Relaxed crystal structures

GdNiAl (P-62m), relaxed in r2SCAN:
{"group": "P-62m", "cell": {"a": 6.891, "c": 4.002}, "sites": [["Gd", "3g", 0.5826, 0, 0.5], ["Al", "3f", 0.2308, 0, 0], ["Ni", "2c", "1/3", "2/3", 0], ["Ni", "1b", 0, 0, 0.5]]}

GdAlC (Cmcm), relaxed in r2SCAN:
{"group": "Cmcm", "cell": {"a": 3.416, "b": 11.47, "c": 5.118}, "sites": [["Gd", "4c", 0, 0.1699, 0.25], ["Al", "4c", 0, 0.4276, 0.25], ["C", "4c", 0, 0.8266, 0.25]]}

Gd3Al2C2N2 (R-3m), relaxed in r2SCAN:
{"group": "R-3m", "cell": {"a": 3.493, "c": 35.888}, "sites": [["Gd", "3a", 0, 0, 0], ["Gd", "6c", 0, 0, 0.4113], ["Al", "6c", 0, 0, 0.19], ["C", "6c", 0, 0, 0.1305], ["N", "6c", 0, 0, 0.292]]}

Gd2AlBC2 (R-3m), relaxed in r2SCAN:
{"group": "R-3m", "cell": {"a": 3.489, "c": 48.848}, "sites": [["Gd", "6c", 0, 0, 0.0418], ["Gd", "6c", 0, 0, 0.434], ["Al", "6c", 0, 0, 0.184], ["B", "6c", 0, 0, 0.3332], ["C", "6c", 0, 0, 0.2617], ["C", "6c", 0, 0, 0.1401]]}

Gd3Al2CN3 (R3m), relaxed in r2SCAN:
{"group": "R3m", "cell": {"a": 3.46, "c": 36.362}, "sites": [["Gd", "3a", 0, 0, 0], ["Gd", "3a", 0, 0, 0.4106], ["Gd", "3a", 0, 0, 0.5893], ["Al", "3a", 0, 0, 0.1894], ["Al", "3a", 0, 0, 0.808], ["C", "3a", 0, 0, 0.1316], ["N", "3a", 0, 0, 0.8634], ["N", "3a", 0, 0, 0.2926], ["N", "3a", 0, 0, 0.7074]]}
